Relaxed structures: Fm-3m PrH2(111) on Fm-3m Al(111)

7 cells of PrH2(111) on 13 of Al(111), with [3-1-2] along [3-41]; the film is strained by −2.2% and −2.2% in the plane and +1.2% along its normal. The learned potential PET-MAD placed the film on the substrate, for up to three pairs of terminations. DFT then relaxed up to 6 Å on each side of the interface, with the rest of the substrate held and the rest of the film rigid, and the same atoms of each slab alone.

The interface (78 Al, 56 H and 28 Pr atoms), relaxed in r2SCAN+rVV10:
162
Lattice="-2.8127 9.7434 0 -7.0317 -7.3076 0 0 0 38.4" pbc="T T F"
Al -7.033 -4.069 6.555
Al -4.221 -4.069 6.555
Al -8.44 -1.633 6.555
Al -5.627 -1.633 6.555
Al -2.814 -1.633 6.555
Al -7.033 0.803 6.555
Al -4.221 0.803 6.555
Al -1.408 0.803 6.555
Al -8.44 3.239 6.555
Al -5.627 3.239 6.555
Al -2.814 3.239 6.555
Al -4.221 5.675 6.555
Al -2.814 8.111 6.555
Al -7.03 -5.688 8.874
Al -5.624 -3.252 8.874
Al -7.03 -0.816 8.874
Al -4.217 -0.816 8.874
Al -1.405 -0.816 8.874
Al -8.436 1.62 8.874
Al -5.624 1.62 8.874
Al -2.811 1.62 8.874
Al -7.03 4.056 8.874
Al -4.217 4.056 8.874
Al -1.405 4.056 8.874
Al -5.624 6.492 8.874
Al -2.811 6.492 8.874
Al -5.625 -4.872 11.17
Al -7.032 -2.436 11.17
Al -4.219 -2.436 11.17
Al -8.438 0 11.17
Al -5.625 0 11.17
Al -2.813 0 11.17
Al 0 0 11.17
Al -7.032 2.436 11.17
Al -4.219 2.436 11.17
Al -1.406 2.436 11.17
Al -5.625 4.872 11.17
Al -2.813 4.872 11.17
Al -4.219 7.308 11.17
Al -7.032 -4.06 13.467
Al -4.219 -4.06 13.467
Al -8.438 -1.624 13.467
Al -5.625 -1.624 13.467
Al -2.813 -1.624 13.467
Al -7.032 0.812 13.467
Al -4.219 0.812 13.467
Al -1.406 0.812 13.467
Al -8.438 3.248 13.467
Al -5.625 3.248 13.467
Al -2.813 3.248 13.467
Al -4.219 5.684 13.467
Al -2.813 8.12 13.467
Al -7.068 -0.846 15.7
Al -4.209 -0.847 15.732
Al -8.475 1.627 15.694
Al -5.634 1.627 15.66
Al -7.048 -5.652 15.843
Al -5.649 -3.232 15.843
Al -1.423 -0.835 15.802
Al -2.803 1.62 15.775
Al -7.046 4.121 15.755
Al -4.239 4.088 15.772
Al -5.634 6.5 15.827
Al -2.856 6.485 15.762
Al -1.427 4.063 15.851
Al -5.678 0.019 17.822
Al -7.053 2.418 17.822
Al -8.444 0.052 17.933
Al -4.268 2.387 17.943
Al -7.016 -7.27 18.08
Al -2.903 0.023 18.093
Al -5.631 -4.867 18.211
Al -4.298 -2.411 18.183
Al -5.648 4.764 18.179
Al -2.841 4.849 18.175
Al -7.091 -2.323 18.29
Al -1.447 2.417 18.348
Al -4.231 7.334 18.268
H -7.06 -1.771 20.229
H -1.594 2.206 20.224
H -5.452 1.819 20.682
Pr -5.206 -0.42 20.858
Pr -1.447 -0.068 20.947
H -9.256 1.462 20.915
Pr -7.477 2.798 20.874
Pr -3.644 3.144 20.933
Pr -2.076 6.537 20.917
Pr -6.804 -3.897 21.048
Pr -5.847 6.228 21.012
H -3.251 -1.306 21.517
H -3.834 5.294 21.634
H -4.826 -4.82 21.721
H -6.731 -6.12 21.842
H -5.096 -2.547 21.849
H -7.237 0.502 21.763
H -3.448 0.967 21.802
H -5.645 3.95 21.831
H -1.754 4.332 21.833
H -4.007 7.524 21.861
H -5.232 -0.378 23.318
H -7.457 2.706 23.322
H -2.025 6.563 23.339
H -6.84 -3.884 23.418
H -1.425 -0.068 23.363
H -3.652 3.089 23.352
H -5.846 6.221 23.387
Pr -7.246 0.514 24.227
Pr -3.427 0.895 24.237
Pr -1.82 4.346 24.242
Pr -6.661 -6.094 24.253
Pr -5.056 -2.58 24.267
Pr -5.661 3.997 24.262
Pr -4.027 7.484 24.275
H -4.851 -4.803 25.064
H -7.056 -1.679 25.07
H -3.229 -1.32 25.058
H -9.251 1.442 25.061
H -5.446 1.801 25.051
H -1.622 2.15 25.075
H -3.842 5.272 25.061
H -6.64 -6.091 26.565
H -5.032 -2.611 26.565
H -7.242 0.521 26.565
H -3.425 0.869 26.565
H -5.635 4.001 26.565
H -1.818 4.349 26.565
H -4.028 7.481 26.565
Pr -4.83 -4.813 27.468
Pr -7.04 -1.681 27.468
Pr -3.223 -1.333 27.468
Pr -9.25 1.451 27.468
Pr -5.433 1.799 27.468
Pr -1.615 2.147 27.468
Pr -3.825 5.279 27.468
H -6.842 -3.886 28.402
H -5.235 -0.406 28.402
H -1.417 -0.058 28.402
H -7.445 2.726 28.402
H -3.627 3.073 28.402
H -5.837 6.205 28.402
H -2.02 6.553 28.402
H -4.833 -4.823 29.895
H -7.043 -1.691 29.895
H -3.225 -1.343 29.895
H -9.253 1.441 29.895
H -5.435 1.789 29.895
H -1.618 2.137 29.895
H -3.828 5.269 29.895
Pr -6.84 -3.889 30.73
Pr -5.233 -0.409 30.73
Pr -1.416 -0.061 30.73
Pr -7.443 2.723 30.73
Pr -3.626 3.071 30.73
Pr -5.836 6.203 30.73
Pr -2.018 6.551 30.73
H -6.641 -6.093 31.737
H -5.034 -2.614 31.737
H -7.244 0.518 31.737
H -3.427 0.866 31.737
H -5.637 3.998 31.737
H -1.82 4.346 31.737
H -4.03 7.478 31.737

The strained slab of Fm-3m PrH2(111) alone (56 H and 28 Pr atoms), relaxed in r2SCAN+rVV10:
84
Lattice="-2.8127 9.7434 0 -7.0317 -7.3076 0 0 0 25.6" pbc="T T F"
H -4.849 -4.806 7.059
H -7.059 -1.674 7.059
H -3.242 -1.326 7.059
H -9.269 1.458 7.059
H -5.452 1.806 7.059
H -1.634 2.154 7.059
H -3.844 5.285 7.059
Pr -6.858 -3.878 8.047
Pr -5.251 -0.398 8.047
Pr -1.433 -0.05 8.047
Pr -7.461 2.734 8.047
Pr -3.643 3.082 8.047
Pr -5.853 6.214 8.047
Pr -2.036 6.562 8.047
H -6.656 -6.081 8.794
H -5.049 -2.601 8.794
H -7.259 0.531 8.794
H -3.442 0.879 8.794
H -5.652 4.011 8.794
H -1.834 4.359 8.794
H -4.044 7.491 8.794
H -6.861 -3.874 10.34
H -5.254 -0.394 10.34
H -1.437 -0.046 10.34
H -7.464 2.738 10.34
H -3.646 3.086 10.34
H -5.856 6.217 10.34
H -2.039 6.565 10.34
Pr -6.662 -6.077 11.208
Pr -5.055 -2.598 11.208
Pr -7.265 0.534 11.208
Pr -3.448 0.882 11.208
Pr -5.658 4.014 11.208
Pr -1.84 4.362 11.208
Pr -4.05 7.494 11.208
H -4.855 -4.804 12.067
H -7.064 -1.672 12.067
H -3.247 -1.324 12.067
H -9.274 1.46 12.067
H -5.457 1.807 12.067
H -1.64 2.155 12.067
H -3.85 5.287 12.067
H -6.647 -6.078 13.559
H -5.04 -2.598 13.559
H -7.25 0.534 13.559
H -3.433 0.881 13.559
H -5.643 4.013 13.559
H -1.826 4.361 13.559
H -4.036 7.493 13.559
Pr -4.838 -4.8 14.462
Pr -7.048 -1.668 14.462
Pr -3.23 -1.321 14.462
Pr -9.258 1.463 14.462
Pr -5.44 1.811 14.462
Pr -1.623 2.159 14.462
Pr -3.833 5.291 14.462
H -6.849 -3.874 15.396
H -5.242 -0.394 15.396
H -1.425 -0.046 15.396
H -7.452 2.738 15.396
H -3.635 3.086 15.396
H -5.845 6.218 15.396
H -2.028 6.566 15.396
H -4.84 -4.81 16.889
H -7.05 -1.678 16.889
H -3.233 -1.33 16.889
H -9.26 1.454 16.889
H -5.443 1.802 16.889
H -1.626 2.15 16.889
H -3.836 5.281 16.889
Pr -6.848 -3.876 17.725
Pr -5.24 -0.396 17.725
Pr -1.423 -0.048 17.725
Pr -7.45 2.736 17.725
Pr -3.633 3.083 17.725
Pr -5.843 6.215 17.725
Pr -2.026 6.563 17.725
H -6.649 -6.081 18.731
H -5.042 -2.601 18.731
H -7.252 0.531 18.731
H -3.434 0.879 18.731
H -5.644 4.011 18.731
H -1.827 4.359 18.731
H -4.037 7.49 18.731
